Relaxed structures: LuSbI6

Sheets with different numbers of (001) layers were taken from layered LuSbI6, stacked as in the bulk. Indices refer to the conventional cell of the ordered crystal (C2). Each sheet stands free in vacuum, and its atoms and in-plane lattice relaxed.

LuSbI6 (C2), relaxed in HSE06+D3 (VASP):
{"group": "C2", "cell": {"a": 7.522, "b": 13.027, "c": 7.582, "beta": 108.91}, "sites": [["I", "4c", 0.2285, 0.1649, 0.2435], ["I", "4c", 0.2456, 0.9934, 0.7601], ["I", "4c", 0.2499, 0.3418, 0.7599], ["Lu", "2a", 0, 0.0003, 0], ["Sb", "2a", 0, 0.3335, 0]]}

LuSbI6 (C2), relaxed in rVV10 (our DFT code):
{"group": "C2", "cell": {"a": 7.461, "b": 12.922, "c": 7.314, "beta": 109.73}, "sites": [["I", "4c", 0.2436, 0.001, 0.7462], ["I", "4c", 0.2466, 0.8365, 0.2553], ["I", "4c", 0.2474, 0.1627, 0.2591], ["Lu", "2a", 0, 0, 0], ["Sb", "2a", 0, 0.3335, 0]]}

LuSbI6 (C2), relaxed in r2SCAN+D4 (our DFT code):
{"group": "C2", "cell": {"a": 7.482, "b": 12.953, "c": 7.443, "beta": 109.35}, "sites": [["I", "4c", 0.2354, 0.1637, 0.2497], ["I", "4c", 0.2436, 0.9962, 0.7547], ["I", "4c", 0.2487, 0.8403, 0.2458], ["Lu", "2a", 0, 0.0002, 0], ["Sb", "2a", 0, 0.3335, 0]]}

A sheet of LuSbI6 (C2), 1 layer, relaxed in HSE06+D3 (VASP):
8
Lattice="7.5341 -0.0004 0 -3.7667 6.5249 0 0 0 16.5674" pbc="T T F"
I 5.105 0.102 6.548
I 1.301 2.052 6.548
I 4.892 4.371 6.548
Lu -0.001 0.001 8.284
Sb 3.766 2.175 8.284
I 2.427 0.102 10.02
I 6.231 2.052 10.02
I 2.641 4.372 10.02

A sheet of LuSbI6 (C2), 1 layer, relaxed in rVV10 (our DFT code):
8
Lattice="7.477 -0.0004 0 -3.7382 6.4754 0 0 0 16.5674" pbc="T T F"
I 5.045 0.01 6.518
I 1.223 2.101 6.518
I 4.945 4.366 6.518
Lu -0.001 0.001 8.284
Sb 3.738 2.159 8.284
I 2.43 0.01 10.05
I 6.253 2.101 10.05
I 2.53 4.366 10.05

A sheet of LuSbI6 (C2), 1 layer, relaxed in r2SCAN+D3(BJ) (our DFT code):
8
Lattice="7.4813 -0.0004 0 -3.7403 6.4792 0 0 0 16.5674" pbc="T T F"
I 5.064 0.061 6.547
I 1.26 2.063 6.547
I 4.896 4.356 6.547
Lu -0.001 0.001 8.284
Sb 3.74 2.16 8.284
I 2.415 0.061 10.021
I 6.22 2.063 10.021
I 2.584 4.356 10.021

A sheet of LuSbI6 (C2), 1 layer, relaxed in r2SCAN+D4 (our DFT code):
8
Lattice="7.4997 -0.0004 0 -3.7495 6.4951 0 0 0 16.5674" pbc="T T F"
I 5.08 0.067 6.548
I 1.266 2.062 6.548
I 4.901 4.367 6.548
Lu -0.001 0.001 8.284
Sb 3.749 2.165 8.284
I 2.418 0.067 10.019
I 6.232 2.062 10.019
I 2.597 4.367 10.019

A sheet of LuSbI6 (C2), 2 layers, relaxed in HSE06+D3 (VASP):
16
Lattice="7.5242 -0.0014 0 -3.7626 6.5158 0 0 0 23.4503" pbc="T T F"
I 5.099 0.101 6.399
I 1.297 2.05 6.407
I 4.884 4.361 6.405
Sb 3.758 2.166 8.139
Lu 3.757 6.511 8.144
I 2.429 0.084 9.865
I 6.222 2.045 9.883
I 2.617 4.357 9.865
I 3.659 2.214 13.586
I 0.094 4.464 13.567
I -3.711 6.43 13.585
Sb 2.52 0.022 15.312
Lu 2.518 4.365 15.306
I 1.391 2.211 17.043
I 4.943 4.463 17.045
I 1.216 6.409 17.051

A sheet of LuSbI6 (C2), 2 layers, relaxed in rVV10 (our DFT code):
16
Lattice="7.4671 0.0003 0 -3.7326 6.4672 0 0 0 23.4503" pbc="T T F"
I 5.043 0.01 6.502
I 1.218 2.105 6.512
I 4.947 4.362 6.512
Lu 7.466 0 8.277
Sb 3.73 2.154 8.272
I 2.505 4.356 10.026
I -1.3 6.465 10.036
I 6.246 2.099 10.056
I 3.717 2.222 13.414
I 0.071 4.336 13.394
I 3.713 6.448 13.424
Sb 2.499 0.02 15.178
Lu 2.498 4.329 15.173
I 1.285 2.221 16.938
I 4.929 4.33 16.938
I 1.279 6.423 16.948

A sheet of LuSbI6 (C2), 2 layers, relaxed in r2SCAN+D3(BJ) (our DFT code):
16
Lattice="7.4652 0.0005 0 -3.7315 6.4657 0 0 0 23.4503" pbc="T T F"
I 5.055 0.061 6.491
I 1.255 2.067 6.5
I 4.892 4.349 6.498
Lu 7.463 0.001 8.236
Sb 3.731 2.154 8.233
I 2.418 0.046 9.961
I 6.209 2.06 9.984
I 2.558 4.345 9.959
I 3.668 2.21 13.489
I 0.087 4.386 13.466
I 3.748 6.405 13.492
Sb 2.498 0.019 15.217
Lu 2.497 4.328 15.214
I 1.336 2.207 16.95
I 4.912 4.382 16.952
I 1.241 6.384 16.96

A sheet of LuSbI6 (C2), 2 layers, relaxed in r2SCAN+D4 (our DFT code):
16
Lattice="7.4885 0.0006 0 -3.7431 6.486 0 0 0 23.4503" pbc="T T F"
I 5.073 0.065 6.466
I 1.261 2.062 6.475
I 4.897 4.359 6.473
Sb 3.74 2.158 8.208
Lu 3.742 6.484 8.209
I 2.419 0.052 9.935
I 2.576 4.356 9.934
I 6.222 2.054 9.957
I 3.671 2.22 13.515
I 0.095 4.412 13.493
I 3.767 6.418 13.516
Sb 2.507 0.022 15.242
Lu 2.507 4.345 15.242
I 1.351 2.218 16.975
I 4.925 4.407 16.977
I 1.243 6.4 16.984

A sheet of LuSbI6 (C2), 3 layers, relaxed in HSE06+D3 (VASP):
24
Lattice="7.5253 -0.0011 0 -3.7629 6.5169 0 0 0 30.3332" pbc="T T F"
I 5.1 0.099 6.237
I 1.297 2.047 6.244
I 4.884 4.361 6.242
Sb 3.758 2.165 7.976
Lu 3.757 6.511 7.981
I 2.428 0.084 9.703
I 6.222 2.043 9.72
I 2.619 4.357 9.703
I 3.654 2.212 13.443
I 0.095 4.465 13.422
I 3.812 6.427 13.445
Sb 2.516 0.017 15.167
Lu 2.514 4.362 15.167
I 1.375 2.206 16.888
I 4.947 4.45 16.89
I 1.216 6.406 16.911
I 2.414 0.06 20.63
I -1.149 2.311 20.613
I 2.571 4.274 20.63
Lu 1.275 2.211 22.352
Sb -2.487 4.385 22.358
I 0.148 0.058 24.089
I 3.7 2.31 24.091
I -0.026 4.255 24.097

A sheet of LuSbI6 (C2), 3 layers, relaxed in rVV10 (our DFT code):
24
Lattice="7.4645 0.0003 0 -3.7313 6.4649 0 0 0 30.3332" pbc="T T F"
I 5.041 0.009 6.5
I 1.218 2.106 6.51
I -2.517 4.36 6.51
Lu 0 0.001 8.275
Sb 3.73 2.154 8.271
I 2.505 4.355 10.025
I -1.298 6.463 10.035
I 6.245 2.1 10.055
I 3.721 2.222 13.409
I 0.073 4.335 13.383
I 3.709 6.45 13.42
Sb 2.494 0.018 15.167
Lu 2.497 4.327 15.167
I 1.264 2.216 16.913
I 4.932 4.319 16.924
I 1.278 6.422 16.95
I 2.481 0.081 20.298
I -1.165 2.194 20.279
I 2.476 4.306 20.309
Lu 1.262 2.187 22.058
Sb -2.469 4.345 22.063
I 0.048 0.08 23.823
I 3.693 2.187 23.823
I 0.044 4.281 23.833

A sheet of LuSbI6 (C2), 3 layers, relaxed in r2SCAN+D3(BJ) (our DFT code):
24
Lattice="7.46 0.001 0 -3.7285 6.4614 0 0 0 30.3332" pbc="T T F"
I 5.052 0.061 6.468
I 1.253 2.069 6.478
I 4.893 4.347 6.476
Lu -0.001 0.002 8.214
Sb 3.729 2.154 8.21
I 2.419 0.046 9.938
I 2.556 4.343 9.935
I 6.206 2.061 9.962
I 3.667 2.208 13.442
I 0.09 4.385 13.415
I 3.745 6.407 13.449
Sb 2.494 0.017 15.167
Lu 2.495 4.325 15.167
I 1.317 2.203 16.884
I 4.915 4.369 16.891
I 1.241 6.379 16.918
I 2.432 0.069 20.395
I -1.148 2.243 20.372
I 2.51 4.264 20.398
Lu 1.26 2.186 22.119
Sb -2.468 4.341 22.123
I 0.097 0.067 23.855
I 3.675 2.238 23.857
I 0.006 4.242 23.865

A sheet of LuSbI6 (C2), 3 layers, relaxed in r2SCAN+D4 (our DFT code):
24
Lattice="7.4769 0.001 0 -3.7369 6.4761 0 0 0 30.3332" pbc="T T F"
I 5.062 0.058 6.35
I 1.255 2.06 6.359
I 4.893 4.351 6.357
Sb 3.734 2.153 8.095
Lu 3.735 6.472 8.094
I 2.414 0.047 9.826
I 6.214 2.051 9.846
I 2.57 4.349 9.825
I 3.664 2.215 13.435
I 0.095 4.402 13.41
I 3.757 6.409 13.438
Sb 2.499 0.018 15.167
Lu 2.5 4.336 15.167
I 1.333 2.211 16.896
I 4.918 4.387 16.898
I 1.24 6.386 16.923
I 2.431 0.077 20.508
I -1.141 2.26 20.487
I 2.523 4.269 20.508
Lu 1.267 2.198 22.24
Sb -2.469 4.358 22.238
I 0.108 0.075 23.975
I 3.683 2.255 23.977
I 0.009 4.254 23.983
